Relaxed crystal structures

Ga2O3 (Pna21), relaxed in HSE06:
{"group": "Pna2_1", "cell": {"a": 5.04, "b": 8.679, "c": 9.294}, "sites": [["Ga", "4a", 0.1794, 0.0324, 0], ["Ga", "4a", 0.178, 0.3483, 0.2026], ["Ga", "4a", 0.188, 0.6618, 0.0132], ["Ga", "4a", 0.193, 0.3496, 0.7908], ["O", "4a", 0.0204, 0.1678, 0.1423], ["O", "4a", 0.0224, 0.4883, 0.637], ["O", "4a", 0.0282, 0.8243, 0.1303], ["O", "4a", 0.1507, 0.0016, 0.4083], ["O", "4a", 0.1505, 0.6707, 0.3744], ["O", "4a", 0.153, 0.341, 0.4019]]}

AuGaO2 (R-3m), relaxed in HSE06:
{"group": "R-3m", "cell": {"a": 3.013, "c": 18.364}, "sites": [["Au", "3a", 0, 0, 0], ["Ga", "3b", 0, 0, 0.5], ["O", "6c", 0, 0, 0.1131]]}

HgGa2O4 (Fd-3m), relaxed in HSE06:
{"group": "Fd-3m", "origin": 2, "cell": {"a": 8.682}, "sites": [["Hg", "8a", 0.125, 0.125, 0.125], ["Ga", "16d", 0.5, 0.5, 0.5], ["O", "32e", 0.2699, 0.2699, 0.2699]]}

LiCuGa2O4 (P21), relaxed in HSE06:
{"group": "P2_1", "cell": {"a": 6.504, "b": 5.143, "c": 5.462, "beta": 90.39}, "sites": [["Cu", "2a", 0.1138, 0.495, 0.4357], ["Li", "2a", 0.3737, 0.5046, 0.9159], ["Ga", "2a", 0.1287, 0.0062, 0.0705], ["Ga", "2a", 0.3789, 0.0101, 0.583], ["O", "2a", 0.1554, 0.9084, 0.395], ["O", "2a", 0.3604, 0.8969, 0.9019], ["O", "2a", 0.1131, 0.3653, 0.0495], ["O", "2a", 0.3975, 0.3694, 0.5756]]}

LiCuGa2O4 (Pc), no spin, relaxed in HSE06:
{"group": "Pn", "cell": {"a": 5.165, "b": 5.447, "c": 6.469, "beta": 89.9}, "sites": [["Cu", "2a", 0.495, 0.1768, 0.125], ["Li", "2a", 0.4862, 0.6654, 0.3789], ["Ga", "2a", -0.0107, 0.8272, 0.1308], ["Ga", "2a", -0.0107, 0.3305, 0.3808], ["O", "2a", 0.899, 0.1543, 0.1453], ["O", "2a", 0.8699, 0.6494, 0.3556], ["O", "2a", 0.3458, 0.8009, 0.1177], ["O", "2a", 0.3467, 0.3248, 0.4025]]}

AgCuGa2O4 (P-6m2), relaxed in HSE06:
{"group": "P-6m2", "cell": {"a": 2.989, "c": 11.897}, "sites": [["Cu", "1c", "1/3", "2/3", 0], ["Ag", "1f", "2/3", "1/3", 0.5], ["Ga", "2g", 0, 0, 0.2399], ["O", "2h", "1/3", "2/3", 0.1558], ["O", "2i", "2/3", "1/3", 0.3238]]}

AgCu2Ga3O6 (P-3m1), relaxed in HSE06:
{"group": "P-3m1", "cell": {"a": 2.986, "c": 17.61}, "sites": [["Ag", "1a", 0, 0, 0], ["Cu", "2d", "2/3", "1/3", 0.3379], ["Ga", "2d", "1/3", "2/3", 0.1758], ["Ga", "1b", 0, 0, 0.5], ["O", "2c", 0, 0, 0.1191], ["O", "2d", "2/3", "1/3", 0.2327], ["O", "2d", "2/3", "1/3", 0.4432]]}

TlGaO3 (C2/m), relaxed in HSE06:
{"group": "C2/m", "cell": {"a": 13.498, "b": 3.281, "c": 6.1, "beta": 100.84}, "sites": [["Ga", "4i", 0.0897, 0, 0.7908], ["Tl", "4i", 0.3496, 0, 0.6887], ["O", "4i", 0.1561, 0, 0.0823], ["O", "4i", 0.4782, 0, 0.2503], ["O", "4i", 0.8302, 0, 0.428]]}

TlGaO3 (Pna21), relaxed in HSE06:
{"group": "Pna2_1", "cell": {"a": 5.404, "b": 9.53, "c": 10.258}, "sites": [["Tl", "4a", 0.1542, 0.0414, 0], ["Ga", "4a", 0.1238, 0.3353, 0.2003], ["Ga", "4a", 0.2153, 0.6863, -0.0214], ["Tl", "4a", 0.1799, 0.3578, 0.7692], ["O", "4a", -0.0572, 0.1827, 0.1422], ["O", "4a", 0.0406, 0.5104, 0.6321], ["O", "4a", 0.0305, 0.8046, 0.0922], ["O", "4a", 0.1749, 0.0177, 0.4069], ["O", "4a", 0.1842, 0.6728, 0.3541], ["O", "4a", 0.1117, 0.3306, 0.3813]]}

YGaO3 (Pna21), no spin, relaxed in HSE06:
{"group": "Pna2_1", "cell": {"a": 5.652, "b": 9.366, "c": 10.125}, "sites": [["Y", "4a", 0.1353, 0.0243, 0], ["Ga", "4a", 0.138, 0.3332, 0.1885], ["Ga", "4a", 0.1512, 0.6768, -0.0333], ["Y", "4a", 0.1264, 0.3514, 0.7705], ["O", "4a", -0.0472, 0.1767, 0.1394], ["O", "4a", 0.0289, 0.516, 0.6238], ["O", "4a", 0.0844, 0.7982, 0.1051], ["O", "4a", 0.2056, 0.0188, 0.4027], ["O", "4a", 0.2162, 0.6644, 0.3595], ["O", "4a", 0.1529, 0.3277, 0.377]]}

TlGaO3 (P63/mmc), relaxed in HSE06:
{"group": "P6_3/mmc", "cell": {"a": 3.387, "c": 12.255}, "sites": [["Tl", "2a", 0, 0, 0], ["Ga", "2c", "1/3", "2/3", 0.25], ["O", "2b", 0, 0, 0.25], ["O", "4f", "1/3", "2/3", 0.0908]]}

AgCu2Ga3O6 (P63/mmc), relaxed in HSE06:
{"group": "P6_3/mmc", "cell": {"a": 2.986, "c": 35.218}, "sites": [["Ag", "2c", "1/3", "2/3", 0.25], ["Cu", "4f", "2/3", "1/3", 0.081], ["Ga", "4e", 0, 0, 0.1621], ["Ga", "2a", 0, 0, 0], ["O", "4f", "1/3", "2/3", 0.1905], ["O", "4f", "2/3", "1/3", 0.1337], ["O", "4f", "2/3", "1/3", 0.0284]]}

AgCu2Ga3O6 (C2/m), relaxed in HSE06:
{"group": "C2/m", "cell": {"a": 5.178, "b": 8.948, "c": 6.111, "beta": 106.09}, "sites": [["Ag", "2a", 0, 0, 0], ["Cu", "4g", 0, 0.3306, 0], ["Ga", "2d", 0, 0.5, 0.5], ["Ga", "4h", 0, 0.1687, 0.5], ["O", "4i", 0.1206, 0, 0.3459], ["O", "8j", 0.1058, 0.331, 0.3211]]}
